Relaxed surfaces of GeW2Si3 (P4/nmm)

Miller indices refer to the conventional cell with roughly a = 3.2 Å, c = 15.8 Å. A slab's termination, or an adsorbate's site, needn't be the most stable one. Unless it was free, the lattice is the bulk crystal's, which may come from another functional.

A (001) slab (2 Ge, 6 Si and 4 W atoms), relaxed in r2SCAN:
12
Lattice="3.2384 0 0 0 3.2384 0 0 0 29.0742" pbc="T T F"
Ge 2.429 2.429 7.324
W 0.81 0.81 8.744
Si 2.429 2.429 9.966
Si 0.81 0.81 11.287
W 2.429 2.429 12.588
Si 0.81 0.81 13.869
Si 2.429 2.429 15.205
W 0.81 0.81 16.486
Si 2.429 2.429 17.788
Si 0.81 0.81 19.108
W 2.429 2.429 20.33
Ge 0.81 0.81 21.75
